Relaxed structures: NiAl(110) on AlF3(10−10) (rhombohedral trifluoride structure)

The metal film is strained to fit the substrate, and the learned potential PET-MAD placed it. DFT then relaxed the substrate's upper half and the film's two nearest planes, with the rest of the film rigid.

The substrate's slab alone (24 Al and 72 F atoms), relaxed in r2SCAN+rVV10:
96
Lattice="-1.7228 4.4818 0 -23.3193 -8.9636 0 0 0 28.9023" pbc="T T F"
F -21.205 -7.579 5.5
F -9.545 -3.097 5.5
F -16.714 -1.867 5.503
F -5.054 2.615 5.503
F -19.537 -4.306 6.797
F -13.285 -3.166 6.797
F -7.877 0.176 6.797
F -1.625 1.316 6.797
Al -15.685 -5.927 6.904
F -23.544 -5.522 6.922
F -17.073 -4.95 6.921
Al -23.168 -3.868 6.903
Al -4.026 -1.445 6.904
F -11.884 -1.04 6.922
F -5.413 -0.468 6.921
Al -11.508 0.614 6.903
F -22.653 -7.672 7.902
F -10.993 -3.19 7.902
F -17.852 -2.755 7.905
F -6.192 1.727 7.905
F -14.711 -5.113 8.058
Al -18.469 -4.488 8.078
F -21.901 -3.817 8.059
Al -12.613 -2.316 8.077
F -3.051 -0.632 8.058
Al -6.809 -0.006 8.078
F -10.241 0.665 8.059
Al -0.953 2.166 8.077
F -18.784 -6.233 8.369
F -7.124 -1.751 8.369
F -14.015 -1.231 8.37
F -2.355 3.251 8.37
F -19.675 -3.987 9.309
F -13.171 -3.496 9.309
F -8.015 0.495 9.309
F -1.512 0.986 9.309
Al -19.433 -7.47 9.477
F -23.383 -5.896 9.477
Al -13.603 -5.229 9.477
F -17.205 -4.562 9.477
Al -7.773 -2.988 9.477
F -11.724 -1.414 9.477
Al -1.943 -0.747 9.477
F -5.545 -0.08 9.477
F -20.922 -6.496 9.749
F -15.78 -2.468 9.749
F -9.263 -2.014 9.749
F -4.12 2.014 9.749
F -14.958 -4.716 10.573
F -21.819 -4.275 10.574
F -3.298 -0.234 10.573
F -10.159 0.207 10.574
Al -22.285 -6.007 10.839
Al -16.464 -3.742 10.839
Al -10.625 -1.525 10.839
Al -4.804 0.74 10.839
F -18.669 -6.649 10.92
F -7.009 -2.167 10.92
F -14.21 -0.844 10.921
F -2.55 3.638 10.921
F -22.701 -7.735 11.028
F -11.042 -3.253 11.028
F -17.93 -2.738 11.029
F -6.271 1.743 11.029
F -23.576 -5.517 11.966
F -17.095 -4.971 11.967
F -11.916 -1.035 11.966
F -5.435 -0.489 11.967
Al -23.244 -8.905 12.291
F -21.155 -6.104 12.252
Al -11.584 -4.424 12.291
F -15.69 -2.914 12.253
Al -19.119 -2.233 12.291
F -9.495 -1.622 12.252
F -4.03 1.567 12.253
Al -7.46 2.249 12.291
F -19.728 -3.97 12.48
F -13.201 -3.541 12.48
F -8.068 0.512 12.48
F -1.541 0.941 12.48
F -18.795 -6.252 13.449
Al -20.206 -5.306 13.435
Al -14.45 -2.868 13.435
F -7.135 -1.77 13.449
F -14.038 -1.219 13.448
Al -8.546 -0.824 13.435
Al -2.79 1.614 13.435
F -2.378 3.263 13.448
F -22.539 -8.057 13.551
F -10.879 -3.575 13.551
F -18.028 -2.389 13.553
F -6.369 2.093 13.553
F -20.938 -4.91 14.821
F -14.727 -3.64 14.828
F -9.278 -0.428 14.821
F -3.067 0.842 14.828

The strained film alone (44 Al and 44 Ni atoms), relaxed in r2SCAN+rVV10:
88
Lattice="-1.7228 4.4818 0 -23.3193 -8.9636 0 0 0 28.9023" pbc="T T F"
Al -21.823 -6.777 16.854
Al -17.114 -6.37 16.854
Al -20.33 -4.333 16.854
Al -15.62 -3.925 16.854
Al -10.91 -3.518 16.854
Al -14.127 -1.481 16.854
Al -9.417 -1.073 16.854
Al -4.707 -0.666 16.854
Al -7.923 1.371 16.854
Al -3.214 1.779 16.854
Al -1.72 4.223 16.854
Ni -19.469 -6.574 17.121
Ni -22.685 -4.537 17.121
Ni -17.975 -4.129 17.121
Ni -13.265 -3.722 17.121
Ni -16.481 -1.685 17.121
Ni -11.772 -1.277 17.121
Ni -7.062 -0.87 17.121
Ni -2.352 -0.462 17.121
Ni -10.278 1.167 17.121
Ni -5.569 1.575 17.121
Ni -0.859 1.982 17.121
Al -23.432 -5.759 19.022
Al -18.722 -5.352 19.022
Al -14.013 -4.944 19.022
Al -21.938 -3.314 19.022
Al -17.229 -2.907 19.022
Al -12.519 -2.5 19.022
Al -7.809 -2.092 19.022
Al -11.026 -0.055 19.022
Al -6.316 0.352 19.022
Al -1.606 0.76 19.022
Al -4.822 2.797 19.022
Ni -22.571 -8 19.059
Ni -21.077 -5.555 19.059
Ni -16.368 -5.148 19.059
Ni -19.584 -3.111 19.059
Ni -14.874 -2.703 19.059
Ni -10.164 -2.296 19.059
Ni -5.455 -1.888 19.059
Ni -13.381 -0.259 19.059
Ni -8.671 0.149 19.059
Ni -3.961 0.556 19.059
Ni -2.468 3.001 19.059
Al -21.824 -6.778 21.062
Ni -19.47 -6.574 21.062
Al -17.115 -6.37 21.062
Ni -22.686 -4.537 21.062
Al -20.331 -4.333 21.062
Ni -17.976 -4.129 21.062
Al -15.621 -3.926 21.062
Ni -13.266 -3.722 21.062
Al -10.912 -3.518 21.062
Ni -16.483 -1.685 21.062
Al -14.128 -1.481 21.062
Ni -11.773 -1.277 21.062
Al -9.418 -1.073 21.062
Ni -7.063 -0.87 21.062
Al -4.708 -0.666 21.062
Ni -2.354 -0.462 21.062
Ni -10.279 1.167 21.062
Al -7.925 1.371 21.062
Ni -5.57 1.575 21.062
Al -3.215 1.779 21.062
Ni -0.86 1.982 21.062
Al -1.721 4.223 21.062
Ni -22.571 -8 23.082
Al -23.433 -5.759 23.082
Ni -21.078 -5.555 23.082
Al -18.723 -5.352 23.082
Ni -16.368 -5.148 23.082
Al -14.013 -4.944 23.082
Al -21.939 -3.314 23.082
Ni -19.584 -3.111 23.082
Al -17.229 -2.907 23.082
Ni -14.875 -2.703 23.082
Al -12.52 -2.499 23.082
Ni -10.165 -2.296 23.082
Al -7.81 -2.092 23.082
Ni -5.455 -1.888 23.082
Ni -13.381 -0.259 23.082
Al -11.026 -0.055 23.082
Ni -8.671 0.149 23.082
Al -6.317 0.353 23.082
Ni -3.962 0.556 23.082
Al -1.607 0.76 23.082
Al -4.823 2.797 23.082
Ni -2.468 3.001 23.082
